Relaxed structures: CuAu(101) on Al-ended V2AlC(0001) (211 MAX structure)

The metal film is strained to fit the substrate, and the learned potential PET-MAD placed it. DFT then relaxed the substrate's upper half and the film's two nearest planes, with the rest of the film rigid.

The strained film alone (24 Au and 24 Cu atoms), relaxed in r2SCAN+rVV10:
48
Lattice="-5.7599 4.9883 0 -7.1999 -7.4824 0 0 0 30.7617" pbc="T T F"
Cu -6.578 -5.975 18.621
Au -9.072 -4.933 18.581
Au -4.741 -4.121 18.572
Cu -7.306 -3.05 18.622
Cu -2.974 -2.241 18.618
Au -9.797 -2.025 18.573
Au -5.46 -1.202 18.582
Au -1.153 -0.369 18.577
Cu -8.002 -0.163 18.622
Cu -3.692 0.682 18.619
Au -6.189 1.709 18.576
Cu -4.423 3.59 18.622
Cu -8.505 -6.343 20.748
Cu -9.221 -3.426 20.744
Cu -4.899 -2.609 20.741
Cu -9.943 -0.522 20.747
Cu -5.621 0.315 20.743
Cu -6.345 3.222 20.745
Au -6.706 -4.47 20.778
Au -11.743 -2.389 20.785
Au -7.417 -1.556 20.789
Au -3.11 -0.725 20.782
Au -8.141 1.35 20.782
Au -3.821 2.187 20.784
Cu -6.125 -5.871 22.934
Au -8.645 -4.832 22.934
Au -4.325 -4 22.934
Cu -11.165 -3.792 22.934
Cu -6.845 -2.961 22.934
Cu -2.526 -2.13 22.934
Au -9.365 -1.922 22.934
Au -5.045 -1.09 22.934
Au -0.725 -0.259 22.934
Cu -7.565 -0.051 22.934
Cu -3.245 0.78 22.934
Au -5.765 1.819 22.934
Cu -7.825 -6.198 25.15
Au -6.025 -4.327 25.15
Cu -8.545 -3.288 25.15
Cu -4.225 -2.457 25.15
Au -11.065 -2.249 25.15
Au -6.745 -1.418 25.15
Au -2.425 -0.586 25.15
Cu -9.265 -0.378 25.15
Cu -4.945 0.453 25.15
Au -7.465 1.492 25.15
Au -3.145 2.324 25.15
Cu -5.665 3.363 25.15

The substrate's slab alone (22 Al, 22 C and 44 V atoms), relaxed in r2SCAN+rVV10:
88
Lattice="-5.7599 4.9883 0 -7.1999 -7.4824 0 0 0 30.7617" pbc="T T F"
V -7.202 -5.817 5.5
V -11.522 -3.323 5.5
V -8.642 -3.323 5.5
V -5.762 -3.323 5.5
V -10.082 -0.829 5.5
V -7.202 -0.829 5.5
V -4.322 -0.829 5.5
V -1.442 -0.829 5.5
V -8.642 1.665 5.5
V -5.762 1.665 5.5
V -2.882 1.665 5.5
C -8.642 -4.986 6.545
C -5.762 -4.986 6.545
C -10.082 -2.492 6.545
C -7.202 -2.492 6.545
C -4.322 -2.492 6.545
C -8.642 0.002 6.545
C -5.762 0.002 6.545
C -2.882 0.002 6.545
C -0.002 0.002 6.545
C -7.202 2.496 6.545
C -4.322 2.496 6.545
V -10.082 -4.155 7.695
V -7.202 -4.155 7.695
V -4.322 -4.155 7.695
V -11.522 -1.661 7.695
V -8.642 -1.661 7.695
V -5.762 -1.661 7.695
V -2.882 -1.661 7.695
V -7.202 0.833 7.695
V -4.322 0.833 7.695
V -1.442 0.833 7.695
V -5.762 3.327 7.695
Al -7.2 -5.82 9.853
Al -11.52 -3.325 9.853
Al -8.64 -3.325 9.853
Al -5.76 -3.325 9.853
Al -10.08 -0.831 9.853
Al -7.2 -0.831 9.853
Al -4.32 -0.831 9.853
Al -1.44 -0.831 9.853
Al -8.64 1.663 9.853
Al -5.76 1.663 9.853
Al -2.88 1.663 9.853
V -10.08 -4.157 12.003
V -7.2 -4.157 12.003
V -4.32 -4.157 12.003
V -11.52 -1.663 12.003
V -8.64 -1.663 12.003
V -5.76 -1.663 12.003
V -2.88 -1.663 12.003
V -7.2 0.831 12.003
V -4.32 0.831 12.003
V -1.44 0.831 12.003
V -5.76 3.326 12.003
C -8.64 -4.988 13.129
C -5.76 -4.988 13.129
C -10.08 -2.494 13.129
C -7.2 -2.494 13.129
C -4.32 -2.494 13.129
C -8.64 0 13.129
C -5.76 0 13.129
C -2.88 0 13.129
C 0 0 13.129
C -7.2 2.494 13.129
C -4.32 2.494 13.129
V -7.2 -5.82 14.257
V -11.52 -3.326 14.257
V -8.64 -3.326 14.257
V -5.76 -3.326 14.257
V -10.08 -0.831 14.257
V -7.2 -0.832 14.257
V -4.32 -0.832 14.257
V -1.44 -0.831 14.257
V -8.64 1.663 14.257
V -5.76 1.663 14.257
V -2.88 1.663 14.257
Al -10.079 -4.156 16.409
Al -7.199 -4.156 16.409
Al -4.319 -4.156 16.409
Al -11.519 -1.662 16.409
Al -8.639 -1.662 16.409
Al -5.759 -1.662 16.409
Al -2.879 -1.662 16.409
Al -7.199 0.832 16.409
Al -4.319 0.832 16.409
Al -1.439 0.833 16.409
Al -5.759 3.327 16.409

The strained film alone (24 Au and 24 Cu atoms), relaxed in r2SCAN+rVV10:
48
Lattice="-5.7599 4.9883 0 -7.1999 -7.4824 0 0 0 30.7617" pbc="T T F"
Au -8.426 -5.551 18.755
Cu -6.645 -3.677 18.793
Au -9.146 -2.642 18.755
Au -4.826 -1.81 18.755
Cu -11.685 -1.599 18.793
Cu -7.365 -0.767 18.793
Cu -3.045 0.064 18.793
Au -9.866 0.268 18.755
Au -5.546 1.1 18.755
Cu -8.085 2.143 18.793
Cu -3.765 2.974 18.793
Au -6.266 4.009 18.755
Cu -8.616 -4.053 20.921
Cu -4.296 -3.222 20.921
Cu -9.336 -1.143 20.921
Cu -5.016 -0.312 20.921
Cu -0.696 0.519 20.921
Cu -5.736 2.598 20.921
Au -6.1 -5.09 20.96
Au -11.14 -3.011 20.96
Au -6.82 -2.18 20.96
Au -2.5 -1.349 20.96
Au -7.54 0.73 20.96
Au -3.22 1.561 20.96
Au -8.123 -5.474 23.109
Cu -10.643 -4.435 23.109
Cu -6.323 -3.603 23.109
Au -8.843 -2.564 23.109
Au -4.523 -1.733 23.109
Cu -11.363 -1.525 23.109
Cu -7.043 -0.694 23.109
Cu -2.723 0.138 23.109
Au -9.563 0.346 23.109
Au -5.243 1.177 23.109
Cu -7.763 2.216 23.109
Au -5.963 4.087 23.109
Cu -7.302 -6.84 25.325
Au -5.502 -4.97 25.325
Cu -8.022 -3.93 25.325
Cu -3.702 -3.099 25.325
Au -10.542 -2.891 25.325
Au -6.222 -2.06 25.325
Au -1.902 -1.228 25.325
Cu -8.742 -1.021 25.325
Cu -4.422 -0.189 25.325
Au -6.942 0.85 25.325
Au -2.622 1.681 25.325
Cu -5.142 2.721 25.325
